Relaxed surfaces of Hf3Ca4O10 (Pbca)

Miller indices refer to the conventional cell with roughly a = 5.6 Å, b = 5.7 Å, c = 28.0 Å. A slab's termination, or an adsorbate's site, needn't be the most stable one. Unless it was free, the lattice is the bulk crystal's, which may come from another functional.

A (001) slab with OH added as an adsorbate (Ca16HHf12O41, net moment 1 μB), relaxed in r2SCAN with the first 58 atoms held:
70
Lattice="5.5869 0 0 0 5.7494 0 0 0 40.8361" pbc="T T F"
O 3.322 2.591 6.289
O 5.058 5.465 6.289
Ca 2.942 0.352 6.469
Ca 5.438 3.227 6.469
O 1.062 1.76 7.818
O 1.732 4.635 7.818
Hf 0.021 0.021 8.215
Hf 2.772 2.895 8.215
O 3.857 1.095 8.629
O 4.523 3.969 8.629
O 0.576 0.224 10.24
O 2.217 3.098 10.24
Ca 5.528 2.587 10.252
Ca 2.853 5.461 10.252
O 3.909 1.162 11.787
O 4.472 4.037 11.787
Hf 0 0 12.224
Hf 2.794 2.875 12.224
O 1.114 1.716 12.66
O 1.679 4.591 12.66
Ca 2.729 0.287 14.203
O 3.373 2.654 14.212
Ca 0.064 3.161 14.203
O 5.007 5.528 14.212
O 1.1 1.736 15.789
O 1.694 4.611 15.789
Hf 2.799 2.863 16.219
Hf 5.582 5.738 16.219
O 3.901 1.159 16.629
O 4.479 4.034 16.629
Ca 0.042 2.554 18.032
Ca 2.752 5.429 18.032
O 0.537 0.237 18.191
O 2.257 3.112 18.191
O 3.33 0.237 20.145
O 5.05 3.112 20.145
Ca 2.835 2.554 20.304
Ca 5.545 5.429 20.304
O 1.108 1.159 21.707
O 1.686 4.034 21.707
Hf 0.005 2.863 22.117
Hf 2.788 5.738 22.117
O 3.893 1.736 22.547
O 4.487 4.611 22.547
Ca 5.523 0.287 24.133
O 0.58 2.654 24.125
Ca 2.858 3.161 24.133
O 2.214 5.528 24.125
O 3.908 1.716 25.676
O 4.472 4.591 25.676
Hf 2.793 0 26.112
Hf 0 2.875 26.112
O 1.115 1.162 26.549
O 1.678 4.037 26.549
O 3.369 0.224 28.096
Ca 2.734 2.587 28.084
O 5.011 3.098 28.096
Ca 0.059 5.461 28.084
O 1.106 1.143 29.648
O 1.693 4.035 29.657
Hf 0 2.902 30.135
Hf 2.79 5.747 30.061
O 3.879 1.72 30.474
O 4.469 4.615 30.584
Ca 5.474 0.445 32.037
O 0.589 2.588 32.015
Ca 2.763 3.018 32.032
O 2.092 5.355 32.07
O 3.571 1.12 33.243
H 3.052 0.664 33.909
